Relaxed structures from a DFT study of the midpoint of the slip by 1/6[11-2] on (111) in a random fcc Cu0.917Ti0.083 alloy

They can include metastable forms and reference structures, such as a clean host or a free molecule. Learned potentials proposed many of the starting structures, and made any amorphous part.

The alloy (Cu66Ti6), relaxed in r2SCAN with the slip held at 50% of its length:
72
Lattice="7.6814 -4.4348 0 0 8.8697 0 -0.6401 0.3696 12.5919" pbc="T T T"
Cu 4.454 -1.087 1.068
Ti 5.718 1.127 1.135
Cu 5.804 5.499 1.137
Cu 3.141 5.566 1.118
Cu 7.049 -1.148 1.229
Cu 0.669 1.086 1.205
Cu 7.063 3.317 1.23
Cu 1.894 3.369 1.234
Cu 4.435 3.418 1.202
Cu 0.629 5.541 1.227
Cu 3.15 1.196 1.287
Cu 1.913 7.736 1.286
Ti 4.454 6.26 3.183
Cu 7.079 -2.618 3.266
Cu 5.776 -0.362 3.289
Cu 3.245 -0.336 3.261
Cu 1.904 1.846 3.308
Cu 7.037 1.846 3.327
Cu 4.479 1.891 3.339
Cu 3.152 4.023 3.294
Cu 5.778 4.031 3.267
Cu 0.612 4.074 3.288
Cu 1.869 6.264 3.321
Cu 0.659 8.483 3.302
Cu 1.981 0.339 5.324
Cu 0.718 2.62 5.333
Cu 7.036 4.747 5.322
Cu 3.209 -1.847 5.376
Cu 4.505 0.363 5.368
Cu 7.095 0.421 5.391
Cu 3.206 2.577 5.403
Cu 5.769 2.573 5.393
Cu 1.941 4.815 5.383
Cu 4.475 4.75 5.369
Cu 0.663 7.043 5.406
Ti 5.839 -1.872 5.459
Ti 0.685 1.081 7.401
Cu 3.264 1.101 7.436
Cu 4.497 -1.108 7.521
Cu 7.105 -1.058 7.504
Cu 5.781 1.091 7.452
Cu 4.476 3.296 7.467
Cu 7.02 3.29 7.47
Cu 1.947 3.369 7.486
Cu 3.233 5.544 7.458
Cu 5.748 5.491 7.502
Cu 0.673 5.564 7.477
Cu 1.946 7.708 7.459
Cu 3.159 -0.364 9.502
Cu 5.758 -0.313 9.543
Cu 7.029 1.826 9.542
Cu 4.454 1.862 9.528
Cu 5.75 4.029 9.525
Cu 3.209 4.084 9.544
Cu 1.942 1.882 9.564
Cu 0.669 4.094 9.573
Cu 1.893 6.288 9.553
Cu 4.424 6.284 9.56
Cu 0.608 8.458 9.572
Ti 7.011 -2.57 9.653
Cu 4.48 0.368 11.51
Cu 5.786 2.611 11.584
Cu 1.924 4.768 11.621
Cu 4.481 4.798 11.604
Cu 3.163 6.983 11.584
Cu 5.673 -1.794 11.682
Ti 1.88 0.393 11.701
Cu 7.009 0.373 11.668
Cu 0.622 2.649 11.721
Cu 3.24 2.602 11.687
Cu 6.978 4.787 11.705
Cu 0.616 6.98 11.681

The alloy (Cu66Ti6), relaxed in r2SCAN with the slip held at 50% of its length:
72
Lattice="7.6814 -4.4348 0 0 8.8697 0 0 -0.7391 12.5933" pbc="T T T"
Cu 6.427 -3.675 1.032
Cu 3.782 5.18 1.009
Cu 5.056 -1.512 1.119
Cu 7.677 -1.497 1.114
Cu 2.568 2.976 1.138
Cu 5.107 3.048 1.116
Cu 1.265 5.141 1.13
Cu 2.535 -1.515 1.164
Cu 1.283 0.774 1.151
Cu 3.815 0.76 1.189
Ti 6.382 0.755 1.176
Cu 0.02 7.445 1.152
Cu 6.427 -1.419 3.249
Cu 0.012 0.717 3.242
Cu 2.538 5.192 3.242
Ti 5.094 5.154 3.157
Cu 3.856 -1.446 3.277
Cu 2.541 0.721 3.277
Cu 3.814 2.874 3.279
Cu 6.393 2.886 3.261
Cu 1.272 2.987 3.252
Cu 0.032 5.193 3.349
Cu 1.289 7.371 3.281
Cu 5.093 0.738 3.373
Cu 2.613 -0.766 5.314
Cu 1.357 1.518 5.295
Cu 7.669 3.64 5.292
Cu 2.585 3.721 5.332
Ti 6.481 -2.974 5.418
Cu 5.146 -0.759 5.383
Cu 3.837 1.463 5.41
Cu 6.406 1.454 5.4
Cu 5.112 3.64 5.363
Cu 0.058 3.749 5.382
Cu 1.319 5.938 5.402
Cu 3.853 5.906 5.366
Ti 1.319 -0.023 7.371
Cu 3.905 -0.011 7.437
Cu 3.869 4.429 7.446
Cu 5.146 -2.23 7.51
Cu 6.422 -0.02 7.458
Cu 5.116 2.18 7.469
Cu 7.659 2.185 7.451
Cu 0.053 2.276 7.479
Cu 2.584 2.265 7.452
Cu 6.38 4.378 7.477
Cu 1.319 4.46 7.456
Cu 2.603 6.608 7.45
Cu 3.823 -1.468 9.508
Cu 5.094 0.745 9.549
Cu 7.669 0.72 9.528
Cu 2.581 0.776 9.535
Cu 6.387 2.91 9.524
Cu 1.313 2.983 9.527
Cu 3.851 2.974 9.533
Cu 2.539 5.187 9.536
Cu 1.255 7.347 9.532
Ti 7.643 -3.674 9.603
Cu 6.37 -1.417 9.559
Cu 5.061 5.174 9.554
Cu 7.669 -0.756 11.599
Ti 2.523 -0.728 11.637
Cu 5.102 -0.718 11.615
Cu 6.404 1.478 11.614
Cu 2.544 3.683 11.586
Cu 5.122 3.709 11.583
Cu 7.642 3.655 11.642
Cu 3.802 5.9 11.592
Cu 6.337 -2.903 11.665
Cu 1.28 1.523 11.688
Cu 3.866 1.517 11.657
Cu 1.242 5.854 11.658

The alloy (Cu66Ti6, net moment 1.3 μB), relaxed in r2SCAN with the slip held at 50% of its length:
72
Lattice="7.6814 -4.4348 0 0 8.8697 0 0.6401 0.3696 12.5822" pbc="T T T"
Cu 5.052 -1.462 1.068
Cu 7.658 -1.493 1.118
Cu 1.269 0.742 1.128
Ti 6.392 0.775 1.103
Cu 2.556 2.967 1.135
Cu 5.111 3.026 1.149
Cu 7.711 2.989 1.133
Cu 1.291 5.16 1.105
Cu 3.808 5.169 1.071
Cu 6.39 5.166 1.072
Cu 2.551 7.366 1.141
Cu 3.81 0.781 1.15
Cu 7.706 -2.981 3.151
Cu 3.852 -0.717 3.174
Cu 6.351 -0.722 3.204
Cu 2.542 1.471 3.188
Cu 7.698 1.484 3.237
Cu 1.22 3.696 3.177
Cu 3.801 3.655 3.231
Cu 6.465 3.675 3.222
Cu 2.522 5.881 3.209
Ti 5.122 5.896 3.199
Cu 1.328 8.107 3.184
Cu 5.116 1.521 3.264
Cu 0.602 0.28 5.273
Cu 3.25 0.362 5.283
Cu 2.017 2.64 5.272
Cu 1.95 7.044 5.345
Ti 7.126 -1.879 5.362
Cu 4.501 -1.823 5.388
Cu 5.779 0.36 5.367
Cu 7.032 2.541 5.37
Cu 4.491 2.585 5.4
Cu 5.746 4.728 5.386
Cu 3.236 4.84 5.352
Cu 0.708 4.853 5.35
Cu 7.011 -3.382 7.445
Cu 3.23 -1.152 7.426
Ti 1.948 1.101 7.359
Cu 4.546 1.09 7.418
Cu 7.068 1.086 7.434
Cu 0.692 3.394 7.437
Cu 3.232 3.368 7.448
Cu 4.505 5.539 7.449
Cu 1.954 5.576 7.442
Cu 0.618 7.723 7.426
Cu 5.807 -1.124 7.489
Cu 5.764 3.28 7.473
Cu 5.703 -2.584 9.541
Cu 1.887 -0.428 9.513
Cu 4.452 -0.369 9.471
Cu 7.012 -0.317 9.534
Cu 3.24 1.894 9.525
Cu 5.737 1.852 9.526
Cu 7.02 4.034 9.505
Cu 1.954 4.096 9.503
Cu 4.489 4.09 9.529
Cu 0.614 6.265 9.516
Cu 3.176 6.294 9.529
Ti 0.622 1.863 9.56
Cu 4.446 -1.876 11.588
Ti 3.161 0.375 11.593
Cu 5.74 0.388 11.56
Cu 4.512 2.633 11.645
Cu 7.039 2.609 11.586
Cu 0.631 4.781 11.568
Cu 3.19 4.793 11.592
Cu 5.755 4.817 11.593
Cu 1.879 6.967 11.627
Cu 0.591 9.21 11.632
Cu 6.987 -1.813 11.654
Cu 1.92 2.634 11.673

The alloy (Cu66Ti6), relaxed in r2SCAN with the slip held at 50% of its length:
72
Lattice="7.6814 -4.4348 0 0 8.8697 0 -0.6401 0.3696 12.5945" pbc="T T T"
Cu 3.806 5.168 1.04
Cu 5.056 -1.445 1.059
Cu 1.262 0.744 1.12
Cu 3.808 0.77 1.122
Ti 6.395 0.773 1.077
Cu -0.021 2.941 1.109
Cu 2.55 2.958 1.107
Cu 5.103 3.018 1.084
Cu 1.291 5.157 1.088
Cu 6.395 5.173 1.057
Cu 0.034 7.422 1.112
Cu 2.556 7.375 1.135
Ti 5.089 5.901 3.149
Cu 1.312 -0.753 3.179
Cu 3.85 -0.704 3.214
Cu 6.413 -0.73 3.207
Cu 0.024 1.466 3.17
Cu 2.565 1.46 3.165
Cu 5.109 1.508 3.215
Cu 3.803 3.648 3.176
Cu 1.262 3.706 3.158
Cu 6.413 3.656 3.151
Cu 0.01 5.914 3.216
Cu 2.511 5.898 3.185
Cu 1.379 2.235 5.175
Cu 0.005 8.807 5.176
Cu 2.567 0.005 5.295
Cu 5.132 0.02 5.278
Cu 3.858 2.221 5.275
Cu 6.424 2.178 5.273
Cu 2.608 4.443 5.258
Cu 5.154 4.376 5.296
Cu 0.076 4.459 5.302
Cu 1.297 6.659 5.281
Cu 3.799 6.654 5.299
Ti 6.456 -2.221 5.396
Ti 0.757 1.05 7.327
Cu 4.537 -1.132 7.419
Cu 3.312 1.095 7.401
Cu 5.795 1.114 7.419
Cu 4.451 3.291 7.437
Cu 7.003 3.333 7.393
Cu 1.907 3.358 7.386
Cu 3.217 5.515 7.44
Cu 0.661 5.59 7.432
Cu 1.985 7.677 7.414
Cu 7.048 -1.023 7.503
Cu 5.701 5.498 7.498
Cu 3.185 -0.367 9.446
Cu 5.72 -0.316 9.532
Cu 7.026 1.832 9.494
Cu 1.948 1.892 9.502
Cu 4.458 1.854 9.51
Cu 5.738 4.022 9.499
Cu 0.685 4.091 9.498
Cu 3.208 4.083 9.507
Cu 1.897 6.294 9.523
Cu 4.418 6.298 9.54
Cu 0.606 8.449 9.493
Ti 7.016 -2.571 9.574
Cu 7.036 0.347 11.555
Ti 1.883 0.372 11.583
Cu 4.456 0.392 11.551
Cu 3.22 2.631 11.62
Cu 5.763 2.603 11.568
Cu 1.911 4.793 11.581
Cu 4.478 4.82 11.575
Cu 6.993 4.771 11.626
Cu 0.601 6.967 11.622
Cu 3.167 7 11.585
Cu 5.708 -1.809 11.654
Cu 0.635 2.632 11.666

The alloy (Cu66Ti6), relaxed in r2SCAN with the slip held at 50% of its length:
72
Lattice="7.6814 -4.4348 0 0 8.8697 0 0 -0.7391 12.5893" pbc="T T T"
Cu 6.409 -3.703 1.032
Cu 5.061 -1.45 1.031
Cu 3.809 5.166 1.024
Cu 2.551 -1.501 1.113
Cu 7.661 -1.492 1.107
Cu 1.262 0.746 1.114
Cu 3.803 0.775 1.118
Ti 6.39 0.776 1.066
Cu 2.547 2.963 1.108
Cu 5.103 3.019 1.077
Cu 1.289 5.162 1.068
Cu 0.034 7.42 1.086
Ti 5.104 -2.979 3.113
Cu 6.419 3.654 3.137
Cu 1.301 -0.755 3.159
Cu 3.86 -0.712 3.155
Cu 6.408 -0.729 3.201
Cu 0.029 1.471 3.175
Cu 2.55 1.473 3.173
Cu 5.104 1.505 3.209
Cu 3.799 3.646 3.167
Cu 1.257 3.711 3.161
Cu 0.011 5.914 3.208
Cu 2.519 5.898 3.175
Cu 7.673 -4.491 5.183
Cu 2.605 -0.02 5.204
Cu 1.364 2.263 5.224
Cu 2.589 4.452 5.249
Cu 3.851 -2.214 5.27
Cu 5.137 -0.008 5.26
Cu 3.844 2.205 5.277
Cu 6.405 2.19 5.255
Cu 5.115 4.365 5.25
Cu 0.058 4.483 5.289
Cu 1.315 6.676 5.271
Ti 6.482 -2.24 5.382
Cu 2.604 -1.515 7.334
Ti 1.313 0.723 7.283
Cu 3.896 0.731 7.319
Cu 6.425 0.724 7.34
Cu 5.112 2.907 7.348
Cu 7.668 2.918 7.311
Cu 1.324 5.202 7.348
Cu 3.882 5.183 7.342
Cu 6.364 -3.805 7.382
Cu 5.134 -1.455 7.409
Cu 0.045 3 7.444
Cu 2.607 3.018 7.364
Cu 6.372 2.923 9.448
Cu 1.254 7.371 9.437
Cu 3.813 -1.506 9.474
Cu 6.358 -1.425 9.526
Cu 5.091 0.746 9.478
Cu 7.663 0.72 9.472
Cu 2.603 0.792 9.503
Cu 1.327 2.969 9.51
Cu 3.853 2.972 9.498
Cu 2.536 5.175 9.489
Cu 5.06 5.183 9.514
Ti 7.657 -3.665 9.554
Cu 7.673 -0.759 11.545
Cu 5.096 -0.709 11.531
Cu 6.399 1.499 11.539
Cu 6.352 -2.92 11.633
Ti 2.519 -0.736 11.572
Cu 3.86 1.522 11.618
Cu 2.555 3.683 11.57
Cu 5.12 3.71 11.555
Cu 7.636 3.661 11.585
Cu 1.242 5.863 11.575
Cu 3.803 5.883 11.565
Cu 1.277 1.52 11.664

The alloy (Cu66Ti6), relaxed in r2SCAN with the slip held at 50% of its length:
72
Lattice="7.6814 -4.4348 0 0 8.8697 0 0.6401 0.3696 12.5982" pbc="T T T"
Cu 5.053 -1.443 1.028
Cu 2.536 2.952 1.022
Cu 3.791 5.169 0.987
Cu 6.394 5.167 1.046
Cu 7.676 -1.497 1.083
Cu 1.276 0.75 1.09
Cu 3.807 0.785 1.075
Ti 6.394 0.768 1.057
Cu 5.098 3.017 1.058
Cu 7.722 2.975 1.122
Cu 1.292 5.155 1.062
Cu 2.56 7.386 1.087
Cu 3.866 -0.7 3.136
Cu 2.56 1.477 3.131
Cu 3.789 3.648 3.125
Cu 1.266 3.702 3.123
Cu 6.413 3.653 3.144
Ti 5.084 5.891 3.1
Cu 7.709 -2.978 3.153
Cu 6.415 -0.74 3.181
Cu 5.113 1.506 3.198
Cu 7.692 1.477 3.207
Cu 2.509 5.913 3.154
Cu 1.307 8.12 3.161
Cu 2.61 -0.014 5.185
Cu 5.146 -0.011 5.245
Cu 1.362 2.245 5.178
Cu 3.847 2.21 5.244
Cu 5.113 4.373 5.24
Cu 7.671 4.37 5.197
Cu 2.584 4.459 5.214
Cu 7.747 0.043 5.257
Cu 6.412 2.191 5.272
Cu 1.304 6.681 5.277
Cu 3.84 6.662 5.255
Ti 6.484 -2.244 5.352
Ti 1.311 0.717 7.276
Cu 3.905 0.731 7.281
Cu 6.433 0.712 7.332
Cu 5.118 2.914 7.332
Cu 2.589 3.012 7.295
Cu 1.316 5.204 7.331
Cu 3.867 5.172 7.314
Cu 2.586 7.353 7.332
Cu 5.144 -1.488 7.392
Cu 7.739 -1.429 7.392
Cu 7.667 2.927 7.371
Cu 6.379 5.108 7.387
Cu 2.599 1.552 9.343
Cu 3.829 -0.752 9.356
Cu 5.085 1.466 9.404
Cu 7.666 1.468 9.417
Cu 6.362 3.642 9.416
Cu 1.322 3.738 9.4
Cu 3.84 3.706 9.401
Cu 2.532 5.93 9.418
Cu 5.036 5.885 9.419
Ti 7.642 -2.943 9.548
Cu 6.378 -0.699 9.461
Cu 1.298 8.133 9.491
Cu 4.462 -1.865 11.527
Ti 3.157 0.372 11.514
Cu 5.749 0.416 11.538
Cu 0.624 4.793 11.531
Cu 3.165 4.774 11.526
Cu 5.765 4.831 11.543
Cu 1.855 2.584 11.554
Cu 4.509 2.634 11.56
Cu 7.072 2.619 11.551
Cu 1.903 6.958 11.616
Cu 6.994 -1.786 11.674
Cu 0.597 9.189 11.68

The alloy (Cu66Ti6), relaxed in r2SCAN with the slip held at 50% of its length:
72
Lattice="7.6793 -4.4336 0 0 8.8673 0 -0.6399 0.3695 12.5957" pbc="T T T"
Cu 1.934 3.289 1.14
Cu 4.452 -1.137 1.242
Cu 7.005 -1.122 1.159
Cu 1.905 -1.047 1.165
Cu 0.613 1.127 1.165
Cu 3.235 1.087 1.192
Cu 4.491 3.323 1.189
Ti 0.661 5.54 1.171
Cu 5.744 5.546 1.194
Cu 3.237 5.562 1.191
Cu 5.728 1.097 1.305
Cu 7.009 3.386 1.252
Cu 3.208 4.097 3.22
Cu 6.991 -2.607 3.278
Cu 3.221 -0.392 3.284
Cu 5.768 -0.4 3.281
Ti 1.91 1.85 3.285
Cu 7.039 1.841 3.348
Cu 4.504 1.86 3.303
Cu 0.598 4.05 3.278
Cu 5.745 4.06 3.306
Cu 1.927 6.337 3.293
Cu 4.468 6.271 3.302
Cu 0.614 8.471 3.279
Cu 4.48 0.368 5.32
Cu 3.231 -1.819 5.405
Cu 5.761 -1.835 5.375
Cu 1.894 0.308 5.363
Cu 7.003 0.35 5.371
Cu 0.621 2.553 5.422
Cu 3.225 2.599 5.362
Cu 5.741 2.593 5.399
Ti 1.917 4.793 5.367
Cu 4.515 4.83 5.361
Cu 7.036 4.798 5.363
Cu 0.601 7.031 5.389
Cu 5.761 -3.304 7.442
Cu 5.794 1.095 7.419
Cu 4.492 3.394 7.438
Cu 4.508 -1.121 7.479
Cu 7.05 -1.104 7.474
Cu 0.577 1.088 7.46
Ti 3.174 1.081 7.461
Cu 1.931 3.335 7.527
Cu 7.021 3.32 7.457
Cu 0.625 5.519 7.468
Cu 3.222 5.556 7.494
Cu 1.882 7.685 7.465
Cu 7.036 -2.566 9.542
Cu 0.659 -0.357 9.521
Cu 5.76 -0.381 9.541
Cu 7.109 1.859 9.515
Cu 0.652 4.065 9.544
Cu 5.805 4.13 9.522
Cu 1.947 6.26 9.538
Cu 4.495 -2.587 9.565
Cu 3.191 -0.447 9.59
Cu 1.848 1.856 9.589
Ti 4.48 1.854 9.588
Cu 3.206 4.087 9.581
Cu 5.768 -1.883 11.629
Cu 7.048 0.34 11.553
Cu -0.584 0.384 11.629
Cu 1.961 0.391 11.625
Cu 0.6 2.604 11.634
Cu 1.908 4.839 11.645
Cu 4.478 4.823 11.636
Cu 0.724 7.049 11.576
Cu 3.227 -1.853 11.665
Cu 4.506 0.31 11.739
Cu 3.103 2.621 11.69
Ti 5.776 2.582 11.684

The alloy (Cu66Ti6), relaxed in r2SCAN with the slip held at 50% of its length:
72
Lattice="7.6793 -4.4336 0 0 8.8673 0 0 -0.7389 12.5911" pbc="T T T"
Cu 1.255 0.767 1.037
Cu 6.371 -3.701 1.093
Cu 5.1 -1.508 1.145
Cu 7.635 -1.526 1.092
Cu 2.579 -1.397 1.146
Cu 3.894 0.756 1.056
Cu 2.556 2.904 1.13
Cu 3.843 5.157 1.136
Cu 6.395 0.689 1.21
Cu 5.118 2.981 1.159
Ti 1.255 5.178 1.191
Cu 0.012 7.482 1.154
Cu 7.637 -3.707 3.23
Cu 6.4 -1.488 3.239
Ti 2.535 0.752 3.2
Cu 1.236 3.003 3.234
Cu 3.853 2.99 3.247
Cu 3.86 -1.511 3.279
Cu 5.119 0.739 3.268
Cu 6.401 2.924 3.276
Cu 2.604 5.227 3.333
Cu 5.123 5.172 3.265
Cu 1.254 7.318 3.285
Cu 7.651 0.719 3.392
Cu 6.409 -2.941 5.342
Cu 2.533 -0.785 5.337
Cu 5.13 -0.74 5.299
Cu 3.852 1.477 5.329
Cu 5.157 3.733 5.327
Cu 7.672 3.693 5.338
Cu 7.65 -0.774 5.371
Cu 1.261 1.441 5.372
Cu 6.367 1.489 5.395
Ti 2.553 3.677 5.362
Cu 1.241 5.92 5.4
Cu 3.88 5.945 5.413
Cu 1.217 -0.022 7.438
Ti 3.819 -0.033 7.436
Cu 6.446 -0.013 7.397
Cu 5.119 2.293 7.402
Cu 6.399 4.456 7.418
Cu 5.158 -2.227 7.466
Cu 0.02 2.212 7.452
Cu 2.561 2.216 7.513
Cu 7.655 2.212 7.454
Cu 1.269 4.411 7.471
Cu 3.857 4.456 7.487
Cu 2.519 6.582 7.462
Cu 7.678 -3.666 9.521
Cu 6.418 -1.487 9.518
Ti 5.127 0.742 9.533
Cu 1.287 2.963 9.547
Cu 3.844 2.977 9.539
Cu 6.431 3.025 9.501
Cu 0.072 5.181 9.525
Cu 1.293 7.398 9.519
Cu 3.829 -1.56 9.575
Cu 2.494 0.736 9.577
Cu 2.579 5.154 9.552
Cu 5.136 5.175 9.555
Cu 6.396 -2.972 11.612
Cu 5.137 -0.819 11.65
Cu 7.676 -0.76 11.598
Cu 0.027 -0.683 11.571
Cu 2.585 -0.721 11.616
Cu 1.271 1.517 11.619
Cu 2.567 3.697 11.629
Cu 5.106 3.699 11.613
Cu 1.346 5.945 11.617
Cu 3.797 1.505 11.656
Ti 6.442 1.479 11.664
Cu 3.845 5.886 11.664

The alloy (Cu66Ti6), relaxed in r2SCAN with the slip held at 50% of its length:
72
Lattice="7.6793 -4.4336 0 0 8.8673 0 0.6399 0.3695 12.5944" pbc="T T T"
Cu 5.122 -1.498 1.127
Cu 7.663 -1.525 1.139
Cu 2.583 -1.406 1.097
Cu 1.277 0.736 1.093
Cu 3.85 0.754 1.09
Cu 2.527 2.947 1.082
Cu 5.101 2.962 1.117
Ti 1.261 5.182 1.131
Cu 3.863 5.205 1.064
Cu 6.384 5.151 1.085
Cu 6.382 0.706 1.153
Cu 7.68 3.003 1.151
Cu 5.155 1.452 3.146
Cu 3.823 3.735 3.071
Cu 7.609 -3.003 3.186
Cu 6.424 -0.783 3.181
Cu 3.883 -0.746 3.201
Ti 2.547 1.492 3.249
Cu 6.356 3.672 3.213
Cu 5.093 5.894 3.2
Cu 2.58 6.006 3.169
Cu 1.247 8.101 3.208
Cu 7.665 1.472 3.266
Cu 1.291 3.713 3.292
Cu 4.45 2.561 5.211
Cu 7.082 -1.82 5.345
Cu 0.641 0.374 5.335
Cu 5.768 0.37 5.265
Ti 3.21 4.788 5.296
Cu 5.821 4.861 5.329
Cu 4.525 -1.813 5.361
Cu 3.144 0.264 5.365
Cu 6.998 2.605 5.371
Cu 0.609 4.807 5.373
Cu 1.866 7.011 5.352
Cu 1.913 2.559 5.479
Cu 7.043 -3.302 7.425
Cu 3.161 -1.186 7.448
Cu 5.787 -1.114 7.438
Ti 4.457 1.097 7.384
Cu 7.078 1.093 7.388
Cu 5.753 3.393 7.358
Cu 1.923 5.514 7.439
Cu 0.616 7.739 7.437
Cu 1.851 1.069 7.466
Cu 0.65 3.331 7.481
Cu 3.217 3.342 7.503
Cu 4.502 5.567 7.453
Cu 5.777 -2.575 9.541
Cu 1.933 -0.368 9.515
Cu 4.462 -0.436 9.546
Cu 7.042 -0.379 9.519
Ti 5.757 1.85 9.516
Cu 0.635 1.876 9.54
Cu 1.93 4.067 9.541
Cu 4.503 4.088 9.515
Cu 7.079 4.128 9.48
Cu 0.716 6.273 9.501
Cu 3.223 6.26 9.52
Cu 3.131 1.853 9.558
Cu 4.486 -1.855 11.623
Cu 7.037 -1.86 11.628
Cu 5.757 0.308 11.646
Cu 0.681 0.419 11.59
Cu 3.217 0.396 11.604
Cu 1.903 2.61 11.632
Cu 4.433 2.601 11.647
Ti 7.092 2.593 11.624
Cu 0.629 4.766 11.589
Cu 3.217 4.805 11.583
Cu 5.757 4.807 11.589
Cu 1.986 7.051 11.588

The alloy (Cu66Ti6), relaxed in r2SCAN with the slip held at 50% of its length:
72
Lattice="7.6793 -4.4336 0 0 8.8673 0 -0.6399 0.3695 12.5882" pbc="T T T"
Cu 5.122 -1.498 1.111
Cu 2.588 -1.424 1.097
Cu 1.271 0.738 1.067
Cu 6.378 0.706 1.131
Cu 3.856 0.75 1.063
Cu -0.03 2.918 1.113
Cu 2.545 2.956 1.074
Cu 5.095 2.964 1.125
Ti 1.267 5.188 1.102
Cu 3.863 5.193 1.086
Cu 6.384 5.158 1.082
Cu -0.005 7.433 1.111
Cu 3.836 3.751 3.145
Cu 3.874 -0.767 3.167
Cu 6.395 -0.757 3.189
Cu -0.05 1.457 3.18
Ti 2.546 1.482 3.192
Cu 5.16 1.466 3.151
Cu 1.233 3.689 3.222
Cu 6.4 3.692 3.172
Cu -0.011 5.904 3.228
Cu 2.568 5.95 3.22
Cu 5.109 5.914 3.181
Cu 1.255 8.093 3.164
Cu 2.555 -0.094 5.227
Cu 3.935 2.227 5.185
Cu 5.18 4.468 5.214
Cu 3.857 -2.221 5.324
Cu 6.397 -2.199 5.259
Cu 0.023 0.007 5.262
Cu 5.071 0.002 5.253
Cu 6.393 2.252 5.259
Cu -0.094 4.445 5.277
Cu 1.233 6.662 5.27
Cu 1.262 2.194 5.361
Ti 2.533 4.39 5.356
Ti 3.163 1.111 7.349
Cu 5.851 1.073 7.349
Cu 4.483 3.397 7.326
Cu 5.729 -3.3 7.384
Cu 7.058 -1.134 7.419
Cu 0.548 1.08 7.448
Cu 7.024 3.312 7.397
Cu 0.69 5.497 7.39
Cu 1.886 7.707 7.419
Cu 4.502 -1.106 7.454
Cu 3.214 5.587 7.508
Cu 1.89 3.318 7.577
Cu 7.126 1.841 9.449
Cu 4.502 -2.573 9.546
Cu 7.033 -2.555 9.517
Cu 0.644 -0.368 9.489
Cu 3.175 -0.435 9.53
Cu 5.774 -0.379 9.485
Ti 4.488 1.848 9.455
Cu 0.632 4.073 9.545
Cu 3.227 4.082 9.517
Cu 5.801 4.138 9.456
Cu 1.934 6.267 9.524
Cu 1.851 1.83 9.575
Cu 7.072 -4.008 11.57
Cu 5.763 -1.855 11.606
Cu 4.478 0.303 11.61
Cu 7.026 0.343 11.563
Cu 1.937 0.381 11.595
Cu 0.628 2.616 11.624
Cu 3.163 2.594 11.626
Ti 5.802 2.588 11.579
Cu 1.943 4.805 11.573
Cu 4.477 4.809 11.587
Cu 3.209 7.005 11.62
Cu 0.698 7.059 11.568

The alloy (Cu66Ti6), relaxed in r2SCAN with the slip held at 50% of its length:
72
Lattice="7.6793 -4.4336 0 0 8.8673 0 0 -0.7389 12.5894" pbc="T T T"
Cu 3.862 0.749 1.048
Cu 6.383 -3.713 1.08
Cu 5.115 -1.506 1.096
Cu 7.651 -1.523 1.09
Cu 2.587 -1.417 1.064
Cu 1.279 0.734 1.05
Cu 6.374 0.704 1.129
Cu 2.544 2.962 1.054
Cu 5.099 2.964 1.121
Cu 7.675 3.005 1.109
Ti 1.263 5.194 1.072
Cu 3.862 5.196 1.057
Cu 3.867 -0.759 3.149
Cu 3.844 3.745 3.132
Cu 5.108 -2.966 3.185
Cu 7.634 -2.983 3.163
Cu 1.255 -0.768 3.16
Cu 6.404 -0.774 3.158
Ti 2.553 1.483 3.165
Cu 5.149 1.481 3.159
Cu 7.664 1.472 3.214
Cu 1.239 3.684 3.174
Cu 6.391 3.691 3.184
Cu 2.564 5.965 3.174
Cu 7.675 -4.436 5.246
Cu 2.538 -0.06 5.242
Cu 5.119 0 5.186
Cu 7.647 -0.019 5.234
Cu 3.868 2.231 5.247
Cu 3.871 -2.186 5.275
Cu 6.409 -2.215 5.264
Cu 1.262 2.175 5.318
Cu 6.37 2.23 5.27
Ti 2.555 4.427 5.265
Cu 5.157 4.455 5.269
Cu 1.234 6.665 5.253
Cu 2.523 -1.55 7.333
Cu 5.156 -1.49 7.343
Ti 3.813 0.712 7.338
Cu 6.45 0.732 7.26
Cu 7.667 2.945 7.323
Cu 1.269 5.182 7.338
Cu 6.407 -3.691 7.357
Cu 1.215 0.701 7.366
Cu 0.01 2.981 7.366
Cu 2.544 2.976 7.411
Cu 5.121 2.983 7.36
Cu 3.865 5.193 7.382
Cu 7.675 -3.674 9.517
Cu 3.822 -1.512 9.465
Cu 6.415 -1.528 9.498
Cu 2.488 0.762 9.54
Ti 5.136 0.752 9.478
Cu 1.282 2.936 9.51
Cu 3.861 2.969 9.5
Cu 6.451 3.028 9.463
Cu 0.069 5.145 9.456
Cu 2.573 5.165 9.47
Cu 5.136 5.179 9.518
Cu 1.279 7.417 9.473
Cu 7.672 -0.776 11.544
Cu 2.576 3.709 11.542
Cu 1.343 5.957 11.537
Cu 6.394 -2.977 11.604
Cu 5.116 -0.815 11.601
Cu 0.033 -0.685 11.57
Cu 2.586 -0.715 11.558
Cu 1.267 1.505 11.613
Cu 3.8 1.495 11.629
Ti 6.444 1.473 11.583
Cu 5.117 3.695 11.575
Cu 3.844 5.906 11.571
